Relaxed structures from a DFT study of a free-standing (101) film of 3 cation layers cut from monoclinic (P21/c) ZrO2; bare

They can include metastable forms, forms that only their symmetry keeps from distorting, and reference structures, such as a clean host or a free molecule. Many lattices were held, and may come from another functional. Learned potentials proposed many of the starting structures, and made any amorphous part.

A film (12 O and 6 Zr atoms), relaxed in r2SCAN+rVV10:
18
Lattice="5.2336 0 0 0 7.9328 0 0 0 19.1" pbc="T T F"
O 4.447 4.147 6.978
O 4.598 0.985 7.119
Zr 3.461 2.475 7.37
O 1.778 1.777 8.349
O 4.004 6.547 8.581
Zr 5.09 4.863 8.74
Zr 0.155 0.23 8.846
O 1.299 6.454 8.756
O 4.111 2.889 9.212
O 1.494 4.063 9.887
O 3.917 0.497 10.344
Zr 2.772 6.722 10.254
Zr 2.475 2.089 10.36
O 1.388 0.406 10.519
O 4.395 5.175 10.752
Zr 0.845 4.477 11.729
O 1.981 5.966 11.981
O 1.834 2.806 12.122

A film (12 O and 6 Zr atoms), relaxed in r2SCAN+rVV10:
18
Lattice="5.2336 0 0 0 7.9328 0 0 0 19.1" pbc="T T F"
O 4.798 6.448 6.983
O 1.67 1.369 7.373
O 3.906 3.373 7.641
Zr 5.176 4.854 8.02
Zr 0.542 7.869 8.036
O 1.633 6.237 8.55
Zr 2.782 2.273 8.799
O 4.091 0.547 9.109
O 1.192 3.573 9.338
O 4.336 5.427 9.763
O 1.44 0.52 9.991
Zr 2.748 6.727 10.302
O 3.897 2.762 10.551
Zr 4.989 1.13 11.064
Zr 0.352 4.146 11.081
O 1.623 5.627 11.459
O 3.86 7.632 11.728
O 0.733 2.553 12.117

A film (12 O and 6 Zr atoms), relaxed in r2SCAN+rVV10:
18
Lattice="5.2336 0 0 0 7.9328 0 0 0 19.4" pbc="T T F"
O 0.619 1.404 7.01
O 3.862 6.422 7.738
Zr 0.069 0.068 8.075
Zr 4.84 4.705 8.174
O 1.22 6.235 8.24
O 3.512 3.254 8.277
O 0.986 3.691 9.377
O 3.87 0.547 9.614
Zr 2.643 6.646 9.609
O 1.352 0.521 9.781
Zr 2.579 2.356 9.785
O 4.238 5.313 10.017
O 1.711 5.748 11.118
O 4.003 2.768 11.153
Zr 0.383 4.298 11.22
Zr 5.154 1.002 11.319
O 1.361 2.58 11.655
O 4.606 7.603 12.39
